Relaxed structures from a DFT study of the recoil ejection of CH3 from the surface of amorphous SiO2 with 4.1 Si-CH3 per nm²

They can include metastable forms, forms that only their symmetry keeps from distorting, and reference structures, such as a clean host or a free molecule. Many lattices were held, and may come from another functional. Learned potentials proposed many of the starting structures, and made any amorphous part.

A slab (6 C, 24 H, 54 O and 29 Si atoms), relaxed in r2SCAN with the first 34 atoms held:
113
Lattice="12.0482 0 0 -0.1842 12.0409 0 0 0 25.3" pbc="T T F"
H 6.495 8.504 2
H 1.397 2.37 2.221
H 5.891 4.253 2.189
H 11.44 11.547 2.236
O 0.269 11.59 2.618
O 0.771 2.226 2.933
O 8.161 3.645 3.092
H 10.633 4.226 3.212
Si 6.606 3.958 3.436
Si 6.571 8.685 3.449
Si 0.771 0.764 3.654
O 7.192 10.182 3.744
H 2.94 4.14 3.884
Si 9.444 3.98 4.027
O 5.941 2.668 4.147
O 7.549 7.546 4.092
O 5.076 8.57 4.086
O 2.237 0.405 4.21
O 6.488 5.182 4.481
O 9.145 0.083 4.704
O 11.695 0.874 4.784
O 9.067 5.368 4.81
O 3.884 10.753 4.875
O 9.703 2.679 4.951
Si 7.654 6.183 4.968
Si 7.948 10.878 5
Si 3.326 0.06 5.347
Si 10.2 1.178 5.301
Si 4.285 9.267 5.312
O 8.806 9.659 5.647
O 2.967 8.441 5.835
O 6.863 11.426 6.101
O 5.329 9.28 6.562
O 2.308 11.819 6.685
Si 2.985 4.307 5.334
O 2.943 5.9 5.483
O 4.459 1.175 5.653
Si 5.352 2.524 5.668
O 4.364 3.757 5.976
O 1.782 3.62 6.184
O 7.343 6.438 6.534
Si 2.827 7.035 6.598
O 6.5 2.623 6.825
O 10.34 1.099 6.904
Si 9.226 9.482 7.204
O 1.404 6.83 7.358
O 10.7 10.05 7.459
O 11.707 3.284 7.605
O 4.132 7.031 7.58
Si 1.28 3.341 7.701
O 9.045 7.969 7.709
Si 7.1 11.454 7.717
O 9.01 3.144 7.839
Si 10.439 2.342 7.945
Si 4.982 8.391 7.918
Si 7.56 2.412 8.038
Si 7.712 7.077 7.971
Si 2.033 0.313 8.139
O 7.91 0.844 8.063
O 8.199 10.351 8.087
O 1.964 1.948 8.228
O 0.354 11.837 8.39
O 6.421 7.94 8.509
O 1.658 4.603 8.688
Si 1.167 6.163 8.828
Si 11.447 10.609 8.778
O 5.896 11.219 8.771
O 3.989 9.243 8.867
O 8.076 6.006 9.103
O 0.293 9.349 9.25
O 2.819 11.657 9.24
O 10.741 1.779 9.417
O 11.726 6.203 9.486
O 7.042 2.725 9.553
O 1.954 7.212 9.815
Si 3.396 10.305 9.945
O 10.403 11.214 9.882
H 10.389 4.324 10.201
H 8.912 3.454 10.316
Si 1.16 8.551 10.361
Si 6.007 11.186 10.435
Si 10.32 0.673 10.526
Si 8.569 5.85 10.662
H 7.118 9.069 10.727
H 8.328 10.341 10.739
C 9.47 4.246 10.784
O 8.762 1.001 10.868
Si 7.342 1.822 10.919
O 2.268 9.594 10.873
O 6.221 0.666 10.965
O 4.574 10.653 10.967
Si 11.334 6.639 11.052
O 9.741 6.952 11.052
C 7.325 10.084 11.072
O 0.085 8.024 11.444
H 6.293 5.435 11.479
H 6.725 7.136 11.629
H 0.356 0.707 11.811
H 9.733 3.959 11.801
C 7.102 6.118 11.751
H -0.045 4.374 11.869
C 11.342 0.832 12.043
H 7.3 10.083 12.166
C -0.081 5.389 12.263
H 11.212 1.809 12.516
C 7.112 2.759 12.484
H 6.095 3.159 12.521
H 0.936 5.682 12.538
H 7.806 3.57 12.677
H 11.072 0.064 12.773
H 7.333 5.976 12.81
H 11.373 5.381 13.182
H 7.2 2.033 13.3
